Relaxed structures from a DFT study of an N vacancy near the interface of pseudomorphic Al0.25Ga0.75N on GaN(0001)

They can include metastable forms and reference structures, such as a clean host or a free molecule. Learned potentials proposed many of the starting structures, and made any amorphous part.

A periodic cell (Al20Ga140N159, charge +1), relaxed in HSE06:
319
Lattice="12.7344 0 0 0 11.0283 0 0 0 25.7721" pbc="T T T"
N -0.001 1.841 0.71
N 3.183 1.838 0.667
N 6.366 1.84 0.712
N 9.55 1.838 0.667
N 1.589 4.594 0.712
N 4.776 4.594 0.715
N 7.956 4.594 0.715
N 11.144 4.594 0.712
N -0.001 7.353 0.667
N 3.183 7.354 0.715
N 6.366 7.352 0.674
N 9.55 7.354 0.715
N 1.593 10.109 0.71
N 4.773 10.108 0.715
N 7.96 10.108 0.715
N 11.14 10.109 0.71
Ga 1.594 0.922 1.328
Ga 4.769 0.923 1.328
Ga 7.964 0.923 1.328
Ga 11.138 0.922 1.328
Ga -0.001 3.675 1.341
Ga 3.18 3.669 1.328
Ga 6.366 3.674 1.34
Ga 9.553 3.669 1.328
Ga 1.584 6.435 1.328
Ga 4.776 6.434 1.318
Ga 7.957 6.434 1.317
Ga 11.149 6.435 1.328
Ga -0.001 9.186 1.328
Ga 3.179 9.192 1.34
Ga 6.366 9.188 1.317
Ga 9.553 9.192 1.34
N 1.593 0.922 3.29
N 4.773 0.917 3.292
N 7.959 0.917 3.292
N 11.139 0.922 3.29
N 3.184 3.675 3.292
N 6.366 3.674 3.299
N 9.548 3.676 3.292
N 12.733 3.677 3.298
N 1.59 6.435 3.292
N 4.779 6.436 3.307
N 7.953 6.436 3.307
N 11.142 6.435 3.292
N -0.001 9.189 3.29
N 3.181 9.191 3.298
N 6.366 9.185 3.306
N 9.551 9.191 3.298
Ga -0.001 1.838 3.924
Ga 3.181 1.837 3.926
Ga 6.366 1.833 3.922
Ga 9.551 1.838 3.926
Ga 1.59 4.595 3.924
Ga 4.774 4.586 3.921
Ga 7.958 4.586 3.921
Ga 11.142 4.595 3.923
Ga -0.001 7.354 3.926
Ga 3.174 7.357 3.921
Ga 6.366 7.352 3.861
Ga 9.558 7.357 3.921
Ga 1.586 10.113 3.923
Ga 4.766 10.112 3.921
Ga 7.967 10.112 3.921
Ga 11.146 10.113 3.923
N -0.001 1.839 5.882
N 3.19 1.837 5.883
N 6.366 1.836 5.881
N 9.543 1.838 5.883
N 1.594 4.596 5.882
N 4.787 4.609 5.88
N 7.945 4.61 5.88
N 11.138 4.597 5.882
N -0.001 7.354 5.884
N 3.2 7.356 5.88
N 9.531 7.355 5.88
N 1.593 10.11 5.881
N 4.781 10.09 5.88
N 7.95 10.091 5.88
N 11.139 10.11 5.881
Ga 1.589 0.921 6.521
Ga 4.777 0.919 6.524
Ga 7.955 0.92 6.524
Ga 11.143 0.921 6.521
Ga 3.179 3.676 6.523
Ga 6.366 3.67 6.526
Ga 9.553 3.676 6.523
Ga 12.733 3.675 6.521
Ga 1.588 6.428 6.523
Ga 4.759 6.425 6.529
Ga 7.972 6.426 6.529
Ga 11.144 6.429 6.523
Ga 3.176 9.194 6.526
Ga 6.366 9.202 6.529
Ga 9.556 9.194 6.526
Ga 12.733 9.194 6.522
N 1.591 0.92 8.473
N 4.776 0.914 8.473
N 7.956 0.915 8.473
N 11.141 0.921 8.473
N 3.185 3.678 8.472
N 6.366 3.673 8.476
N 9.546 3.678 8.472
N 12.733 3.678 8.475
N 1.594 6.434 8.472
N 4.784 6.438 8.463
N 7.948 6.438 8.463
N 11.139 6.434 8.472
N -0.001 9.191 8.473
N 3.181 9.191 8.476
N 6.366 9.178 8.463
N 9.55 9.191 8.476
Ga -0.001 1.838 9.116
Ga 3.182 1.837 9.114
Ga 6.366 1.832 9.12
Ga 9.55 1.837 9.114
Ga 1.591 4.595 9.117
Ga 4.775 4.589 9.118
Ga 7.957 4.589 9.118
Ga 11.141 4.595 9.117
Ga -0.001 7.354 9.114
Ga 3.178 7.356 9.117
Ga 6.366 7.352 9.129
Ga 9.555 7.356 9.117
Ga 1.587 10.113 9.118
Ga 4.769 10.11 9.118
Ga 7.963 10.11 9.118
Ga 11.146 10.113 9.118
N -0.001 1.835 11.068
N 3.184 1.838 11.062
N 6.366 1.836 11.069
N 9.549 1.838 11.062
N 1.594 4.596 11.068
N 4.773 4.599 11.066
N 7.96 4.599 11.066
N 11.139 4.596 11.068
N 3.185 7.349 11.066
N 9.547 7.349 11.066
N -0.001 7.352 11.062
N 6.366 7.352 11.066
N 1.589 10.111 11.069
N 4.779 10.109 11.066
N 7.953 10.109 11.066
N 11.143 10.111 11.069
Ga 1.592 0.921 11.713
Ga 4.772 0.92 11.713
Ga 7.96 0.92 11.713
Ga 11.14 0.921 11.713
Ga -0.001 3.676 11.701
Ga 3.182 3.674 11.713
Ga 6.366 3.676 11.702
Ga 9.55 3.674 11.713
Ga 1.588 6.434 11.712
Ga 4.775 6.434 11.717
Ga 7.957 6.434 11.717
Ga 11.144 6.434 11.712
Ga -0.001 9.188 11.713
Ga 3.182 9.19 11.702
Ga 6.366 9.189 11.718
Ga 9.55 9.19 11.702
N 6.366 3.676 13.645
N 12.733 3.676 13.645
N 3.183 9.19 13.645
N 9.549 9.19 13.645
N 1.621 0.937 13.669
N 4.744 0.935 13.669
N 7.988 0.936 13.669
N 11.111 0.937 13.669
N 3.183 3.642 13.668
N 9.549 3.642 13.668
N 1.561 6.451 13.668
N 4.804 6.451 13.67
N 7.928 6.45 13.67
N 11.171 6.451 13.668
N 6.366 9.155 13.671
N 12.733 9.155 13.669
Ga -0.001 1.84 14.29
Al 3.183 1.838 14.276
Ga 6.366 1.84 14.29
Al 9.55 1.838 14.276
Ga 1.589 4.594 14.29
Ga 4.776 4.594 14.292
Ga 7.956 4.593 14.292
Ga 11.143 4.594 14.29
Al -0.001 7.352 14.276
Ga 3.182 7.354 14.291
Al 6.366 7.352 14.278
Ga 9.55 7.354 14.291
Ga 1.592 10.109 14.29
Ga 4.772 10.108 14.292
Ga 7.96 10.108 14.292
Ga 11.14 10.108 14.29
N 3.183 1.838 16.169
N 9.55 1.838 16.169
N -0.001 1.873 16.244
N 6.366 1.873 16.244
N 1.561 4.578 16.244
N 4.805 4.578 16.245
N 7.927 4.578 16.245
N 11.172 4.578 16.244
N -0.001 7.352 16.169
N 3.183 7.387 16.245
N 6.366 7.352 16.171
N 9.55 7.387 16.245
N 1.621 10.092 16.244
N 4.744 10.092 16.245
N 7.988 10.092 16.245
N 11.111 10.091 16.244
Ga 1.598 0.923 16.849
Ga 4.767 0.923 16.85
Ga 7.965 0.923 16.85
Ga 11.134 0.923 16.849
Ga 3.182 3.668 16.85
Al 6.366 3.676 16.846
Ga 9.55 3.668 16.85
Al 12.733 3.676 16.845
Ga 1.583 6.437 16.85
Ga 11.149 6.437 16.85
Ga -0.001 9.182 16.849
Al 3.182 9.19 16.846
Al 9.55 9.19 16.846
Ga 4.782 6.437 16.851
Ga 7.951 6.437 16.851
Ga 6.366 9.182 16.851
N 6.366 3.676 18.738
N 12.733 3.676 18.737
N 3.183 9.19 18.738
N 9.549 9.19 18.738
N 1.623 0.938 18.806
N 4.742 0.938 18.807
N 7.99 0.938 18.807
N 11.109 0.938 18.806
N 3.183 3.639 18.807
N 9.549 3.639 18.807
N 1.558 6.452 18.806
N 4.807 6.452 18.808
N 7.925 6.452 18.808
N 11.174 6.452 18.806
N -0.001 9.153 18.806
N 6.366 9.153 18.808
Ga -0.001 1.846 19.409
Al 3.183 1.838 19.409
Ga 6.366 1.846 19.41
Al 9.55 1.838 19.409
Ga 1.584 4.591 19.409
Ga 4.781 4.591 19.41
Ga 7.951 4.591 19.41
Ga 11.148 4.591 19.409
Al -0.001 7.352 19.408
Ga 3.182 7.36 19.41
Al 6.366 7.352 19.41
Ga 9.55 7.36 19.41
Ga 1.597 10.105 19.409
Ga 4.768 10.105 19.41
Ga 7.965 10.105 19.41
Ga 11.135 10.105 19.409
N 3.183 1.838 21.3
N 9.55 1.838 21.3
N -0.001 7.352 21.3
N 6.366 7.352 21.302
N -0.001 1.875 21.369
N 6.366 1.875 21.37
N 1.559 4.576 21.369
N 4.807 4.577 21.371
N 7.926 4.577 21.371
N 11.174 4.577 21.369
N 3.183 7.389 21.371
N 9.55 7.389 21.371
N 1.623 10.091 21.369
N 4.742 10.09 21.371
N 7.99 10.091 21.371
N 11.109 10.091 21.369
Ga 1.598 0.923 21.968
Ga 4.767 0.923 21.969
Ga 7.966 0.923 21.969
Ga 11.134 0.923 21.968
Al -0.001 3.676 21.97
Ga 3.182 3.667 21.969
Al 6.366 3.676 21.971
Ga 9.55 3.667 21.969
Ga 1.583 6.437 21.969
Ga 4.782 6.437 21.97
Ga 7.951 6.437 21.97
Ga 11.149 6.437 21.969
Ga -0.001 9.182 21.968
Al 3.182 9.19 21.971
Ga 6.366 9.182 21.969
Al 9.55 9.19 21.971
N 1.625 0.939 23.929
N 4.74 0.938 23.93
N 7.992 0.939 23.93
N 11.107 0.939 23.929
N 3.183 3.637 23.93
N 9.55 3.637 23.93
N -0.001 3.676 23.866
N 6.366 3.676 23.869
N 1.557 6.453 23.93
N 4.809 6.453 23.933
N 7.924 6.453 23.933
N 11.176 6.453 23.93
N -0.001 9.151 23.929
N 3.183 9.19 23.869
N 6.366 9.15 23.933
N 9.55 9.19 23.869
Ga -0.001 1.843 24.524
Al 3.182 1.838 24.535
Ga 6.366 1.842 24.525
Al 9.551 1.838 24.535
Ga 1.586 4.592 24.525
Ga 4.778 4.592 24.525
Ga 7.955 4.592 24.525
Ga 11.146 4.593 24.525
Al -0.001 7.353 24.535
Ga 3.181 7.357 24.524
Al 6.366 7.352 24.534
Ga 9.551 7.357 24.524
Ga 1.594 10.108 24.524
Ga 4.769 10.107 24.524
Ga 7.963 10.107 24.524
Ga 11.139 10.108 24.524

A periodic cell (Al20Ga140N159, net moment 1 μB), relaxed in HSE06:
319
Lattice="12.7344 0 0 0 11.0283 0 0 0 25.7721" pbc="T T T"
N 3.176 1.824 0.668
N 6.358 1.832 0.715
N 9.539 1.836 0.673
N 12.725 1.835 0.713
N 1.578 4.586 0.708
N 4.765 4.574 0.697
N 7.944 4.596 0.719
N 11.13 4.589 0.715
N 6.348 7.342 0.663
N 9.53 7.348 0.721
N 12.716 7.348 0.666
N 3.159 7.353 0.696
N 1.584 10.102 0.711
N 4.77 10.096 0.719
N 7.945 10.097 0.723
N 11.13 10.105 0.714
Ga 1.586 0.915 1.336
Ga 4.764 0.909 1.343
Ga 7.953 0.914 1.34
Ga 11.127 0.92 1.338
Ga 3.17 3.657 1.329
Ga 6.357 3.669 1.348
Ga 9.535 3.67 1.344
Ga 12.721 3.671 1.348
Ga 1.569 6.429 1.328
Ga 4.751 6.419 1.296
Ga 11.131 6.431 1.337
Ga 3.174 9.185 1.347
Ga 12.724 9.18 1.336
Ga 7.928 6.437 1.351
Ga 6.356 9.162 1.352
Ga 9.542 9.186 1.352
N 4.708 6.393 3.234
N 1.584 0.911 3.293
N 4.773 0.898 3.304
N 7.953 0.91 3.296
N 11.13 0.923 3.296
N 3.164 3.649 3.286
N 6.361 3.67 3.301
N 9.528 3.682 3.304
N 12.719 3.672 3.3
N 1.562 6.425 3.284
N 7.913 6.449 3.324
N 11.122 6.433 3.293
N 6.362 9.142 3.327
N 3.181 9.185 3.3
N 9.547 9.19 3.302
N 12.727 9.185 3.293
Ga 3.179 1.818 3.934
Ga 6.364 1.831 3.933
Ga 9.539 1.842 3.938
Ga 12.728 1.834 3.93
Ga 1.581 4.586 3.924
Ga 4.753 4.571 3.91
Ga 11.129 4.596 3.932
Ga 3.154 7.343 3.909
Ga 12.716 7.349 3.932
Ga 9.531 7.356 3.934
Ga 1.588 10.103 3.93
Ga 4.783 10.085 3.95
Ga 7.954 10.098 3.936
Ga 11.139 10.112 3.932
Ga 7.939 4.611 3.95
Ga 6.265 7.29 3.975
N 0.008 1.841 5.887
N 3.202 1.813 5.89
N 6.377 1.849 5.89
N 9.55 1.873 5.893
N 1.594 4.588 5.881
N 4.768 4.576 5.866
N 11.142 4.605 5.888
N 7.934 4.686 5.909
N 0.007 7.356 5.887
N 3.174 7.353 5.865
N 9.576 7.374 5.884
N 4.846 10.048 5.908
N 1.613 10.107 5.886
N 7.994 10.135 5.886
N 11.161 10.127 5.888
Ga 4.814 6.449 6.396
Ga 1.599 0.915 6.523
Ga 4.805 0.892 6.525
Ga 7.968 0.938 6.528
Ga 11.144 0.938 6.523
Ga 3.184 3.662 6.518
Ga 6.37 3.695 6.521
Ga 9.535 3.721 6.528
Ga 12.733 3.678 6.522
Ga 1.596 6.426 6.518
Ga 11.151 6.439 6.526
Ga 0.015 9.195 6.521
Ga 3.209 9.184 6.52
Ga 9.574 9.208 6.527
Ga 7.937 6.571 6.564
Ga 6.48 9.115 6.567
N 4.813 6.453 8.397
N 1.6 0.924 8.479
N 4.785 0.922 8.478
N 7.969 0.928 8.483
N 11.15 0.928 8.479
N 0.006 3.682 8.48
N 3.192 3.683 8.472
N 6.377 3.681 8.478
N 9.557 3.687 8.481
N 1.607 6.436 8.472
N 7.977 6.44 8.515
N 11.154 6.441 8.482
N 0.011 9.196 8.477
N 3.196 9.196 8.476
N 6.381 9.206 8.518
N 9.565 9.2 8.487
Ga 0.009 1.843 9.115
Ga 3.194 1.844 9.109
Ga 6.374 1.843 9.116
Ga 9.56 1.849 9.114
Ga 1.601 4.6 9.111
Ga 4.787 4.615 9.085
Ga 7.967 4.6 9.121
Ga 11.149 4.604 9.118
Ga 0.015 7.358 9.111
Ga 3.21 7.352 9.085
Ga 6.38 7.362 9.12
Ga 9.57 7.364 9.129
Ga 1.602 10.113 9.114
Ga 4.784 10.118 9.12
Ga 7.978 10.123 9.131
Ga 11.158 10.119 9.117
N 0.008 1.84 11.072
N 3.192 1.844 11.064
N 6.373 1.841 11.073
N 9.559 1.845 11.069
N 1.601 4.601 11.068
N 4.78 4.609 11.051
N 7.968 4.6 11.078
N 11.147 4.602 11.075
N 0.01 7.357 11.066
N 3.198 7.35 11.051
N 6.372 7.356 11.072
N 9.562 7.357 11.083
N 1.599 10.114 11.071
N 4.783 10.117 11.077
N 7.968 10.118 11.084
N 11.155 10.117 11.075
Ga 1.602 0.924 11.708
Ga 4.779 0.925 11.712
Ga 7.968 0.929 11.715
Ga 11.148 0.926 11.712
Ga 0.007 3.681 11.698
Ga 3.193 3.681 11.701
Ga 6.369 3.684 11.694
Ga 9.557 3.679 11.714
Ga 1.603 6.439 11.701
Ga 4.784 6.438 11.71
Ga 7.965 6.439 11.711
Ga 11.155 6.439 11.714
Ga 0.009 9.193 11.71
Ga 3.191 9.19 11.693
Ga 6.374 9.194 11.711
Ga 9.562 9.198 11.707
N 0.005 3.679 13.647
N 6.368 3.68 13.644
N 3.187 9.19 13.643
N 1.627 0.939 13.67
N 4.749 0.94 13.672
N 7.993 0.942 13.675
N 11.117 0.94 13.673
N 3.189 3.645 13.665
N 9.555 3.645 13.674
N 1.568 6.454 13.665
N 4.809 6.453 13.67
N 7.933 6.454 13.672
N 11.178 6.453 13.674
N 0.005 9.159 13.671
N 6.372 9.159 13.672
N 9.556 9.194 13.654
Ga 0.005 1.843 14.287
Al 3.187 1.842 14.272
Ga 6.37 1.844 14.288
Al 9.555 1.841 14.276
Ga 1.595 4.598 14.284
Ga 4.78 4.597 14.288
Ga 7.96 4.597 14.287
Ga 11.149 4.597 14.289
Al 0.006 7.355 14.273
Ga 3.187 7.356 14.288
Al 6.371 7.355 14.273
Ga 9.555 7.357 14.289
Ga 1.599 10.111 14.286
Ga 4.777 10.11 14.286
Ga 7.964 10.112 14.289
Ga 11.146 10.112 14.29
N 3.184 1.84 16.168
N 9.552 1.839 16.171
N 0.001 1.874 16.244
N 6.368 1.875 16.245
N 1.563 4.579 16.242
N 4.806 4.579 16.244
N 7.929 4.578 16.245
N 11.174 4.579 16.245
N 0.002 7.353 16.169
N 3.185 7.388 16.244
N 6.368 7.353 16.169
N 9.552 7.388 16.246
N 1.623 10.093 16.243
N 4.745 10.093 16.244
N 7.99 10.093 16.246
N 11.114 10.093 16.247
Ga 1.6 0.924 16.847
Ga 4.768 0.924 16.846
Ga 7.966 0.924 16.849
Ga 11.136 0.924 16.849
Al 0.001 3.677 16.843
Ga 3.184 3.669 16.847
Al 6.367 3.677 16.845
Ga 9.551 3.669 16.849
Ga 1.585 6.438 16.848
Ga 4.783 6.438 16.848
Ga 7.952 6.438 16.848
Ga 11.151 6.438 16.848
Ga 0.001 9.183 16.848
Al 3.184 9.191 16.843
Ga 6.367 9.183 16.848
Al 9.551 9.191 16.845
N 6.364 3.675 18.737
N 12.731 3.675 18.736
N 3.181 9.189 18.736
N 9.548 9.19 18.738
N 1.621 0.937 18.805
N 4.74 0.937 18.804
N 7.989 0.937 18.806
N 11.107 0.937 18.807
N 3.181 3.637 18.805
N 9.548 3.638 18.806
N 1.556 6.451 18.805
N 4.805 6.451 18.806
N 7.924 6.451 18.806
N 11.172 6.451 18.806
N 6.365 9.152 18.805
N 12.731 9.152 18.806
Al 3.181 1.836 19.408
Ga 6.364 1.844 19.41
Al 9.547 1.837 19.41
Ga 12.731 1.845 19.41
Ga 1.581 4.59 19.409
Ga 4.779 4.59 19.409
Ga 7.949 4.59 19.41
Ga 11.146 4.59 19.41
Ga 3.18 7.359 19.409
Al 6.364 7.351 19.409
Ga 9.548 7.359 19.41
Al 12.73 7.351 19.408
Ga 1.595 10.104 19.409
Ga 4.766 10.104 19.409
Ga 7.963 10.104 19.41
Ga 11.132 10.104 19.411
N 3.178 1.833 21.297
N 9.544 1.836 21.301
N 6.361 7.349 21.299
N 12.726 7.35 21.298
N 6.362 1.871 21.369
N 12.728 1.872 21.368
N 1.552 4.573 21.366
N 4.802 4.572 21.368
N 7.921 4.574 21.368
N 11.168 4.574 21.369
N 3.177 7.387 21.367
N 9.544 7.387 21.369
N 1.617 10.088 21.367
N 4.738 10.088 21.367
N 7.986 10.088 21.369
N 11.103 10.088 21.37
Ga 1.593 0.92 21.971
Ga 4.762 0.919 21.972
Ga 7.96 0.919 21.975
Ga 11.128 0.921 21.973
Ga 3.176 3.663 21.968
Al 6.362 3.672 21.972
Ga 9.543 3.665 21.974
Al 12.727 3.673 21.973
Ga 1.576 6.434 21.968
Ga 4.776 6.434 21.969
Ga 7.945 6.434 21.971
Ga 11.142 6.435 21.973
Al 3.177 9.189 21.971
Ga 6.361 9.179 21.971
Al 9.544 9.187 21.976
Ga 12.727 9.179 21.971
N 1.617 0.934 23.928
N 4.734 0.932 23.93
N 7.985 0.932 23.933
N 11.098 0.935 23.93
N 3.172 3.628 23.924
N 9.54 3.633 23.931
N 6.362 3.669 23.865
N 12.723 3.672 23.866
N 1.543 6.447 23.924
N 4.798 6.447 23.927
N 7.914 6.448 23.928
N 11.163 6.449 23.931
N 6.358 9.145 23.928
N 12.725 9.147 23.928
N 3.176 9.189 23.864
N 9.54 9.185 23.871
Al 3.175 1.83 24.54
Ga 6.359 1.837 24.534
Al 9.541 1.835 24.544
Ga 12.725 1.839 24.531
Ga 1.577 4.587 24.527
Ga 4.77 4.581 24.52
Ga 7.945 4.59 24.535
Ga 11.136 4.588 24.533
Al 6.356 7.347 24.536
Al 12.722 7.348 24.539
Ga 3.168 7.355 24.52
Ga 9.537 7.352 24.537
Ga 1.587 10.102 24.53
Ga 4.765 10.1 24.535
Ga 7.952 10.1 24.538
Ga 11.129 10.103 24.532

A periodic cell (Al20Ga140N159, charge -1), relaxed in HSE06:
319
Lattice="12.7344 0 0 0 11.0283 0 0 0 25.7721" pbc="T T T"
N 3.171 1.81 0.666
N 6.351 1.824 0.716
N 9.529 1.833 0.676
N 12.717 1.829 0.713
N 1.569 4.578 0.702
N 4.756 4.553 0.678
N 7.934 4.595 0.72
N 11.119 4.584 0.716
N 6.334 7.333 0.654
N 9.514 7.342 0.724
N 12.702 7.343 0.662
N 3.138 7.352 0.676
N 1.575 10.096 0.71
N 4.767 10.086 0.72
N 7.933 10.088 0.727
N 11.121 10.101 0.715
Ga 1.579 0.907 1.342
Ga 11.117 0.916 1.347
Ga 3.162 3.646 1.329
Ga 1.557 6.423 1.327
Ga 4.729 6.404 1.274
Ga 11.116 6.428 1.345
Ga 12.716 9.174 1.342
Ga 4.76 0.897 1.355
Ga 7.945 0.905 1.351
Ga 6.35 3.664 1.354
Ga 9.521 3.67 1.357
Ga 12.711 3.667 1.353
Ga 7.905 6.437 1.377
Ga 6.347 9.142 1.38
Ga 3.17 9.178 1.351
Ga 9.531 9.18 1.364
N 4.646 6.354 3.171
N 1.576 0.901 3.295
N 4.773 0.882 3.313
N 7.947 0.904 3.3
N 11.122 0.923 3.301
N 3.145 3.625 3.279
N 6.355 3.665 3.301
N 9.512 3.686 3.313
N 12.706 3.667 3.301
N 1.536 6.415 3.276
N 11.105 6.431 3.294
N 7.882 6.458 3.337
N 6.358 9.11 3.341
N 3.179 9.179 3.298
N 9.543 9.189 3.306
N 12.721 9.181 3.296
Ga 3.177 1.801 3.942
Ga 6.36 1.829 3.943
Ga 9.528 1.845 3.948
Ga 12.724 1.83 3.936
Ga 1.573 4.578 3.924
Ga 4.734 4.558 3.899
Ga 11.117 4.596 3.94
Ga 3.136 7.329 3.897
Ga 12.701 7.343 3.938
Ga 9.509 7.352 3.95
Ga 1.589 10.092 3.936
Ga 11.133 10.11 3.94
Ga 7.921 4.632 3.977
Ga 4.797 10.059 3.975
Ga 7.941 10.086 3.953
Ga 6.173 7.234 4.059
N 0.016 1.842 5.891
N 3.21 1.792 5.895
N 6.384 1.859 5.897
N 9.557 1.904 5.902
N 4.746 4.544 5.852
N 1.591 4.579 5.88
N 11.145 4.611 5.894
N 7.923 4.744 5.932
N 3.145 7.349 5.851
N 0.014 7.356 5.891
N 9.622 7.391 5.889
N 4.894 10.015 5.93
N 1.628 10.103 5.89
N 11.183 10.143 5.894
N 8.034 10.176 5.891
Ga 4.859 6.47 6.251
Ga 1.606 0.907 6.525
Ga 4.827 0.867 6.525
Ga 7.978 0.955 6.532
Ga 11.146 0.952 6.525
Ga 3.185 3.649 6.513
Ga 6.369 3.719 6.516
Ga 12.731 3.679 6.523
Ga 9.518 3.759 6.531
Ga 1.602 6.422 6.514
Ga 11.16 6.446 6.531
Ga 0.029 9.195 6.521
Ga 3.238 9.17 6.513
Ga 9.594 9.221 6.527
Ga 7.915 6.718 6.604
Ga 6.595 9.031 6.606
N 4.839 6.467 8.348
N 1.608 0.927 8.484
N 4.793 0.929 8.483
N 7.98 0.942 8.494
N 11.159 0.935 8.485
N 0.013 3.686 8.485
N 3.199 3.687 8.472
N 6.386 3.689 8.48
N 9.567 3.695 8.489
N 1.619 6.438 8.473
N 11.171 6.447 8.492
N 0.023 9.2 8.482
N 3.208 9.201 8.477
N 9.579 9.209 8.497
N 8.005 6.441 8.565
N 6.396 9.232 8.568
Ga 0.018 1.847 9.114
Ga 3.205 1.85 9.104
Ga 6.381 1.853 9.112
Ga 9.569 1.86 9.114
Ga 1.611 4.604 9.106
Ga 4.798 4.641 9.055
Ga 7.976 4.609 9.122
Ga 11.156 4.611 9.118
Ga 3.24 7.348 9.055
Ga 0.032 7.362 9.11
Ga 6.394 7.371 9.109
Ga 9.586 7.371 9.141
Ga 1.617 10.113 9.109
Ga 4.796 10.125 9.12
Ga 7.991 10.137 9.142
Ga 11.17 10.125 9.117
N 4.786 4.617 11.04
N 3.21 7.353 11.04
N 0.017 1.845 11.076
N 3.199 1.849 11.065
N 6.379 1.847 11.077
N 9.569 1.851 11.075
N 1.608 4.604 11.069
N 7.976 4.6 11.089
N 11.156 4.607 11.081
N 0.022 7.362 11.07
N 6.378 7.36 11.079
N 9.578 7.366 11.1
N 1.607 10.118 11.073
N 4.787 10.124 11.088
N 7.983 10.128 11.101
N 11.167 10.123 11.081
Ga 1.611 0.928 11.704
Ga 4.786 0.93 11.709
Ga 7.975 0.938 11.715
Ga 11.156 0.931 11.711
Ga 0.016 3.686 11.696
Ga 3.204 3.688 11.69
Ga 6.373 3.691 11.687
Ga 9.565 3.684 11.714
Ga 1.616 6.445 11.692
Ga 4.793 6.443 11.702
Ga 7.972 6.444 11.703
Ga 11.167 6.444 11.715
Ga 0.019 9.197 11.708
Ga 3.2 9.19 11.686
Ga 6.382 9.199 11.702
Ga 9.573 9.205 11.712
N 0.011 3.682 13.649
N 6.371 3.684 13.644
N 3.192 9.191 13.643
N 1.632 0.942 13.67
N 4.753 0.944 13.675
N 7.998 0.947 13.68
N 11.123 0.943 13.676
N 3.195 3.649 13.662
N 9.561 3.648 13.679
N 1.575 6.457 13.663
N 4.813 6.455 13.67
N 7.94 6.457 13.674
N 11.186 6.456 13.679
N 0.011 9.161 13.674
N 6.377 9.163 13.673
N 9.564 9.199 13.662
Ga 0.011 1.845 14.284
Al 3.192 1.846 14.267
Ga 6.374 1.849 14.284
Al 9.56 1.845 14.276
Ga 1.602 4.601 14.278
Ga 4.784 4.601 14.283
Ga 7.964 4.601 14.282
Ga 11.155 4.599 14.287
Al 0.013 7.357 14.27
Ga 3.193 7.358 14.283
Al 6.376 7.358 14.267
Ga 9.561 7.359 14.286
Ga 1.605 10.113 14.282
Ga 4.782 10.113 14.279
Ga 7.968 10.116 14.285
Ga 11.153 10.115 14.29
N 3.186 1.842 16.166
N 9.555 1.84 16.173
N 0.004 1.875 16.244
N 6.37 1.876 16.244
N 1.565 4.58 16.24
N 4.808 4.58 16.243
N 7.931 4.579 16.243
N 11.177 4.58 16.246
N 0.005 7.354 16.168
N 3.187 7.389 16.243
N 6.37 7.354 16.167
N 9.555 7.389 16.246
N 1.626 10.094 16.242
N 4.747 10.094 16.241
N 7.992 10.095 16.246
N 11.117 10.095 16.249
Ga 1.602 0.925 16.843
Ga 4.77 0.925 16.842
Ga 7.968 0.925 16.846
Ga 11.139 0.925 16.849
Al 0.003 3.678 16.841
Ga 3.186 3.67 16.844
Al 6.369 3.678 16.841
Ga 9.553 3.67 16.846
Ga 1.588 6.438 16.844
Ga 4.785 6.439 16.843
Ga 7.954 6.439 16.844
Ga 11.153 6.439 16.845
Ga 0.004 9.184 16.846
Al 3.186 9.192 16.84
Ga 6.369 9.184 16.843
Al 9.553 9.192 16.842
N 6.364 3.674 18.735
N 12.73 3.674 18.734
N 3.18 9.189 18.733
N 9.547 9.189 18.735
N 1.62 0.936 18.802
N 4.74 0.936 18.8
N 7.988 0.936 18.805
N 11.107 0.936 18.806
N 3.18 3.636 18.802
N 9.547 3.636 18.804
N 1.555 6.45 18.803
N 4.804 6.45 18.802
N 11.171 6.45 18.803
N 7.923 6.45 18.802
N 6.364 9.151 18.802
N 12.73 9.151 18.804
Al 3.18 1.834 19.405
Ga 6.363 1.843 19.408
Al 9.546 1.836 19.41
Ga 12.73 1.844 19.409
Ga 1.58 4.588 19.406
Ga 4.778 4.588 19.407
Ga 7.949 4.589 19.407
Ga 11.145 4.589 19.409
Ga 3.179 7.358 19.406
Al 6.363 7.35 19.405
Ga 9.546 7.358 19.409
Al 12.729 7.35 19.407
Ga 1.594 10.103 19.407
Ga 4.766 10.103 19.405
Ga 7.962 10.103 19.409
Ga 11.131 10.103 19.411
N 3.175 1.829 21.293
N 9.54 1.833 21.299
N 6.357 7.346 21.294
N 12.721 7.347 21.295
N 6.359 1.867 21.365
N 12.724 1.869 21.366
N 1.547 4.569 21.362
N 4.798 4.568 21.363
N 7.917 4.571 21.363
N 11.163 4.571 21.366
N 3.172 7.384 21.363
N 9.54 7.385 21.366
N 1.613 10.085 21.363
N 4.734 10.085 21.361
N 7.982 10.085 21.366
N 11.099 10.085 21.368
Ga 1.589 0.917 21.972
Ga 4.759 0.915 21.973
Ga 7.957 0.916 21.978
Ga 11.124 0.918 21.976
Ga 3.171 3.658 21.966
Al 6.36 3.667 21.97
Ga 9.539 3.662 21.976
Al 12.721 3.67 21.973
Ga 1.57 6.43 21.965
Ga 4.772 6.431 21.967
Ga 7.941 6.431 21.971
Ga 11.136 6.432 21.975
Al 3.174 9.187 21.968
Ga 6.357 9.176 21.971
Al 9.539 9.184 21.979
Ga 12.723 9.176 21.973
N 1.609 0.929 23.926
N 4.729 0.926 23.927
N 7.979 0.926 23.933
N 11.091 0.931 23.93
N 3.163 3.619 23.917
N 9.532 3.628 23.931
N 6.359 3.662 23.859
N 12.714 3.666 23.864
N 1.532 6.441 23.916
N 4.789 6.44 23.919
N 7.907 6.443 23.923
N 11.153 6.444 23.929
N 6.352 9.14 23.923
N 12.717 9.143 23.926
N 3.17 9.188 23.857
N 9.533 9.18 23.871
Al 3.17 1.822 24.542
Ga 6.353 1.832 24.54
Ga 12.719 1.834 24.536
Ga 1.57 4.581 24.527
Ga 4.763 4.57 24.513
Ga 7.937 4.588 24.542
Ga 11.127 4.583 24.539
Al 6.348 7.341 24.537
Ga 9.526 7.347 24.546
Al 12.712 7.343 24.54
Ga 3.157 7.352 24.512
Ga 1.581 10.097 24.534
Ga 4.761 10.093 24.541
Ga 7.943 10.093 24.548
Ga 11.121 10.098 24.539
Al 9.533 1.831 24.551
